Relaxed crystal structures

Rb2K4SeS2 (P-3m1), relaxed in HSE06:
{"group": "P-3m1", "cell": {"a": 5.397, "c": 13.263}, "sites": [["Se", "1a", 0, 0, 0], ["S", "2d", "1/3", "2/3", 0.6721], ["K", "2c", 0, 0, 0.2502], ["K", "2d", "1/3", "2/3", 0.9135], ["Rb", "2d", "1/3", "2/3", 0.4147]]}

Cs2K4SeS2 (P-3m1), relaxed in HSE06:
{"group": "P-3m1", "cell": {"a": 5.458, "c": 13.679}, "sites": [["Se", "1a", 0, 0, 0], ["S", "2d", "1/3", "2/3", 0.684], ["K", "2c", 0, 0, 0.241], ["K", "2d", "1/3", "2/3", 0.9174], ["Cs", "2d", "1/3", "2/3", 0.4121]]}

Rb2Ba2SeS2 (R-3m), relaxed in HSE06:
{"group": "R-3m", "cell": {"a": 4.825, "c": 37.433}, "sites": [["Se", "3a", 0, 0, 0], ["Rb", "6c", 0, 0, 0.135], ["S", "6c", 0, 0, 0.2369], ["Ba", "6c", 0, 0, 0.3831]]}

CsK3SeS (R-3m), relaxed in HSE06:
{"group": "R-3m", "cell": {"a": 5.44, "c": 54.792}, "sites": [["Cs", "6c", 0, 0, 0.1893], ["K", "6c", 0, 0, 0.0562], ["K", "6c", 0, 0, 0.3136], ["K", "6c", 0, 0, 0.4293], ["Se", "6c", 0, 0, 0.1169], ["S", "6c", 0, 0, 0.3713]]}

Cs2Li2SeS (P4/nmm), relaxed in HSE06:
{"group": "P4/nmm", "origin": 2, "cell": {"a": 4.567, "c": 15.912}, "sites": [["Cs", "2c", 0.25, 0.25, 0.0836], ["Cs", "2c", 0.25, 0.25, 0.5798], ["Li", "4f", 0.75, 0.25, 0.2574], ["Se", "2c", 0.25, 0.25, 0.8271], ["S", "2c", 0.25, 0.25, 0.3348]]}

Cs2Li2SeS (Pmma), relaxed in HSEsol:
{"group": "Pmma", "cell": {"a": 6.4, "b": 6.4, "c": 7.774}, "sites": [["Li", "4g", 0, 0.2368, 0], ["S", "2e", 0.25, 0, 0.1593], ["Se", "2f", 0.25, 0.5, 0.8329], ["Cs", "2e", 0.25, 0, 0.6563], ["Cs", "2f", 0.25, 0.5, 0.3351]]}

Cs2Li2SeS (P-6m2), relaxed in HSE06:
{"group": "P-6m2", "cell": {"a": 4.374, "c": 10.661}, "sites": [["Cs", "2g", 0, 0, 0.2443], ["Li", "1c", "1/3", "2/3", 0], ["S", "1e", "2/3", "1/3", 0], ["Li", "1f", "2/3", "1/3", 0.5], ["Se", "1d", "1/3", "2/3", 0.5]]}

Cs2Li2SeS (P21/m), relaxed in HSE06:
{"group": "P2_1/m", "cell": {"a": 8.152, "b": 4.399, "c": 10.666, "beta": 88.88}, "sites": [["Cs", "2e", 0.0058, 0.25, 0.6946], ["Cs", "2e", 0.5008, 0.25, 0.822], ["Li", "2e", 0.0962, 0.25, 0.0019], ["Li", "2e", 0.5977, 0.25, 0.4988], ["S", "2e", 0.8092, 0.25, 0.0535], ["Se", "2e", 0.3037, 0.25, 0.4321]]}

Cs2Li2SeS (C2/m), relaxed in HSE06:
{"group": "C2/m", "cell": {"a": 8.29, "b": 11.442, "c": 8.53, "beta": 91.81}, "sites": [["Cs", "8j", 0.9229, 0.249, 0.2458], ["Li", "4i", 0.8618, 0, 0.1], ["Li", "4i", 0.6573, 0, 0.6133], ["S", "4i", 0.1524, 0, 0.1712], ["Se", "4i", 0.3413, 0, 0.6743]]}

Cs2Li2SeS (C2/m), relaxed in HSE06:
{"group": "C2/m", "cell": {"a": 8.226, "b": 10.831, "c": 8.265, "beta": 90.59}, "sites": [["Cs", "4g", 0, 0.1833, 0], ["Cs", "4h", 0, 0.3157, 0.5], ["Li", "4i", 0.1166, 0, 0.3825], ["Li", "4i", 0.3688, 0, 0.8682], ["Se", "4i", 0.3294, 0, 0.1688], ["S", "4i", 0.1679, 0, 0.6648]]}
